Relaxed surfaces of Sr4B4N4NiPd3 (P-42m)

Miller indices refer to the conventional cell with roughly a = 5.4 Å, c = 7.8 Å. A slab's termination, or an adsorbate's site, needn't be the most stable one. Unless it was free, the lattice is the bulk crystal's, which may come from another functional.

A (001) slab (8 B, 8 N, 2 Ni, 6 Pd and 8 Sr atoms), relaxed in r2SCAN:
32
Lattice="5.4276 0 0 0 5.4276 0 0 0 28.4187" pbc="T T F"
N 1.332 1.332 7.742
Sr 4.062 1.365 7.691
Sr 1.365 4.062 7.691
N 4.096 4.096 7.742
B 1.293 1.293 9.102
B 4.134 4.134 9.102
Ni 0 0 10.305
Pd 2.714 0 10.299
Pd 0 2.714 10.299
Pd 2.714 2.714 10.295
B 4.134 1.294 11.517
B 1.294 4.134 11.517
N 4.087 1.341 12.88
Sr 1.364 1.364 12.906
N 1.341 4.087 12.88
Sr 4.063 4.063 12.906
N 1.341 1.341 15.539
Sr 4.063 1.364 15.513
Sr 1.364 4.063 15.513
N 4.087 4.087 15.539
B 1.294 1.294 16.901
B 4.134 4.134 16.901
Ni 0 0 18.114
Pd 2.714 0 18.12
Pd 0 2.714 18.12
Pd 2.714 2.714 18.124
B 4.134 1.293 19.316
B 1.293 4.134 19.316
N 4.096 1.332 20.677
Sr 1.365 1.365 20.728
N 1.332 4.096 20.677
Sr 4.062 4.062 20.728

A (001) slab with B2N2NiPd3Sr4 beyond the crystal's formula (14 B, 14 N, 4 Ni, 12 Pd and 16 Sr atoms), relaxed in r2SCAN:
60
Lattice="7.6757 0 0 0 7.6757 0 0 0 28.4187" pbc="T T F"
Sr 0.069 1.881 7.727
Sr 3.807 1.862 7.747
Sr 0.069 5.803 7.728
Sr 3.807 5.822 7.746
N 1.904 0.004 7.8
N 5.82 0.004 7.803
N 1.997 3.842 7.805
B 1.849 0.004 9.179
B 5.852 0.004 9.172
B 2.028 3.842 9.173
Pd 3.853 0.005 10.313
Ni 7.667 0.004 10.314
Pd 1.905 1.902 10.328
Pd 5.758 1.959 10.307
Pd 0.014 3.843 10.31
Pd 5.756 5.725 10.309
Pd 1.907 5.783 10.329
Ni 3.766 3.844 10.385
B 7.647 1.871 11.508
B 3.87 2.06 11.504
B 3.869 5.624 11.513
B 7.647 5.814 11.504
Sr 1.921 0.005 12.914
Sr 5.743 0.005 12.889
N 3.83 1.94 12.869
N 7.672 1.893 12.875
Sr 1.902 3.841 12.915
Sr 5.768 3.841 12.932
N 3.83 5.744 12.877
N 7.671 5.792 12.871
N 1.883 0.004 15.548
N 5.783 0.004 15.544
Sr 3.834 1.908 15.487
Sr 7.671 1.933 15.53
N 1.932 3.845 15.542
Sr 3.834 5.773 15.504
Sr 7.671 5.755 15.505
N 5.736 3.845 15.55
B 1.862 0.029 16.915
B 5.804 0.029 16.911
B 2.051 3.807 16.906
B 5.616 3.806 16.914
Ni 3.832 3.91 18.034
Ni 7.671 0.009 18.105
Pd 1.95 1.92 18.11
Pd 5.717 1.917 18.111
Pd 7.671 3.823 18.106
Pd 1.893 5.769 18.09
Pd 5.774 5.771 18.091
Pd 3.833 7.662 18.109
B 7.672 1.824 19.247
B 3.833 5.648 19.245
B 7.671 5.827 19.239
N 7.672 1.855 20.616
N 3.834 5.678 20.614
N 7.672 5.772 20.618
Sr 1.853 3.869 20.672
Sr 5.814 3.869 20.672
Sr 1.873 7.607 20.691
Sr 5.795 7.606 20.692

A (001) slab with B8N8Pd12Sr14 beyond the crystal's formula (16 B, 16 N, 2 Ni, 18 Pd and 22 Sr atoms), relaxed in r2SCAN:
74
Lattice="7.6757 0 0 0 7.6757 0 0 0 36.23" pbc="T T F"
Sr 6.796 2.8 7.681
Sr 2.891 2.927 9.059
Sr 6.67 6.705 9.059
Pd 0.957 0.964 9.99
Pd 4.891 4.705 10.071
Pd 5.815 1.89 10.304
Pd 0.031 3.782 10.303
Pd 1.947 5.784 10.303
Pd 3.812 7.649 10.301
B 3.814 5.788 11.542
B 4.136 1.571 11.581
B 7.654 1.948 11.571
B 0.346 5.457 11.582
N 3.918 1.839 12.885
N 0.073 1.855 12.92
Sr 2.089 3.699 12.892
Sr 5.809 3.782 12.897
N 0.077 5.674 12.886
N 3.903 5.701 12.902
Sr 5.906 7.515 12.892
Sr 1.973 7.619 12.878
Sr 3.933 1.808 15.512
Sr 0.08 1.858 15.511
N 2.04 3.749 15.529
N 5.806 3.762 15.542
Sr 0.096 5.647 15.512
Sr 3.915 5.699 15.503
N 1.97 7.598 15.539
N 5.875 7.585 15.529
B 2.107 3.749 16.891
B 5.745 3.756 16.903
B 1.908 7.592 16.9
B 5.944 7.585 16.892
Pd 2.003 1.835 18.115
Pd 5.844 1.832 18.115
Pd 0.086 3.753 18.116
Ni 3.921 3.754 18.115
Pd 2.006 5.669 18.115
Pd 5.841 5.673 18.115
Ni 0.085 7.591 18.115
Pd 3.923 7.59 18.114
B 0.091 1.732 19.338
B 3.919 1.931 19.327
B 3.927 5.569 19.339
B 0.084 5.768 19.33
N 0.091 1.8 20.701
N 3.914 1.87 20.688
Sr 5.868 3.743 20.718
Sr 1.977 3.761 20.727
N 3.927 5.636 20.701
N 0.078 5.706 20.691
Sr 2.029 7.579 20.718
Sr 5.818 7.595 20.719
Sr 0.161 1.77 23.338
Sr 3.894 1.866 23.333
N 1.975 3.773 23.328
N 5.837 3.758 23.345
Sr 3.977 5.586 23.338
N 2.001 7.599 23.344
N 5.821 7.603 23.31
Sr 0.057 5.702 23.352
B 6.105 3.539 24.649
B 2.218 7.33 24.648
B 5.728 0.022 24.659
B 1.888 3.862 24.688
Pd 5.786 1.861 25.926
Pd 0.027 3.864 25.929
Pd 1.891 5.729 25.927
Pd 3.894 7.645 25.927
Pd 2.971 2.785 26.159
Pd 6.712 6.719 26.24
Sr 0.971 1.006 27.171
Sr 4.749 4.785 27.171
Sr 4.876 0.88 28.549
